Relaxed structures: Ge/Si0.71875Ge0.28125 on Si0.1875Ge0.8125(001)

Each layer is strained to the substrate's lattice, and an alloy is one quasirandom cell.

A superlattice of the two layers (Ge59Si37), relaxed in r2SCAN:
96
Lattice="7.9323 0 0 0 7.9323 0 0 0 33.2216" pbc="T T T"
Ge 0.002 0.005 0.674
Ge 3.964 0.008 0.677
Ge 0.003 3.96 0.684
Ge 3.962 3.958 0.675
Ge 1.982 0.008 2.109
Ge 5.95 0.001 2.103
Ge 1.985 3.957 2.113
Ge 5.947 3.964 2.106
Ge 1.983 1.982 3.541
Ge 5.949 1.982 3.53
Ge 1.984 5.95 3.526
Ge 5.948 5.95 3.527
Ge 3.969 1.982 4.958
Ge 7.93 1.983 4.959
Ge 0 5.949 4.952
Ge 3.966 5.95 4.953
Ge -0.001 3.967 6.381
Ge 3.967 3.967 6.38
Ge -0.001 7.931 6.381
Ge 3.967 7.931 6.38
Ge 1.984 0 7.805
Ge 1.984 3.966 7.806
Ge 5.949 3.967 7.806
Ge 5.949 7.931 7.806
Ge 1.984 1.982 9.23
Ge 5.948 1.982 9.231
Ge 1.984 5.95 9.23
Ge 5.948 5.95 9.23
Ge 0 1.981 10.654
Ge 3.966 1.983 10.658
Ge 3.967 5.949 10.657
Ge 0 5.951 10.652
Ge 3.967 3.967 12.085
Ge 7.932 3.968 12.072
Ge 0 7.931 12.081
Ge 3.967 7.931 12.083
Ge 5.95 0 13.509
Ge 1.976 3.969 13.5
Ge 5.956 3.967 13.504
Ge 1.983 7.929 13.507
Ge 1.977 1.986 14.919
Ge 5.955 1.985 14.929
Ge 1.977 5.946 14.934
Ge 5.955 5.948 14.932
Ge 3.961 2.008 16.338
Ge 3.968 5.924 16.35
Ge 0.005 1.98 16.362
Ge 7.931 5.952 16.375
Si 0.005 0.006 17.748
Ge 3.961 0.006 17.748
Si 0.001 3.96 17.732
Si 3.966 3.961 17.733
Si 5.952 3.939 19.047
Si 1.956 0.002 19.102
Si 5.976 0.027 19.077
Si 1.981 3.964 19.051
Si 1.978 2.002 20.403
Si 5.955 1.99 20.412
Si 1.977 5.93 20.398
Ge 5.957 5.942 20.408
Si 0.007 2.015 21.736
Si 3.96 2.01 21.727
Si 3.936 5.922 21.736
Si 0.032 5.919 21.755
Ge 0.041 0.004 23.09
Si 3.979 3.969 23.076
Si 7.921 3.964 23.088
Ge 3.926 7.929 23.077
Si 5.948 3.972 24.406
Ge 1.985 3.967 24.457
Si 1.989 7.931 24.507
Ge 5.944 7.926 24.456
Si 2.006 1.971 25.817
Ge 5.924 2.023 25.814
Ge 5.952 5.909 25.84
Si 1.982 5.962 25.841
Ge 0.031 1.989 27.194
Si 3.935 2.014 27.173
Si 0.027 5.943 27.2
Si 3.94 5.919 27.179
Ge 3.959 0.004 28.517
Si 0.018 3.988 28.548
Si 3.946 3.964 28.526
Si 0.006 7.91 28.539
Si 5.946 3.946 29.833
Si 5.97 0.019 29.858
Si 1.985 3.97 29.883
Si 1.96 7.928 29.888
Si 1.978 1.984 31.202
Si 5.954 1.988 31.187
Si 1.983 5.948 31.215
Ge 5.947 5.944 31.201
Si 3.968 1.982 32.512
Si 7.93 1.988 32.522
Si 0.022 5.944 32.548
Si 3.942 5.95 32.548
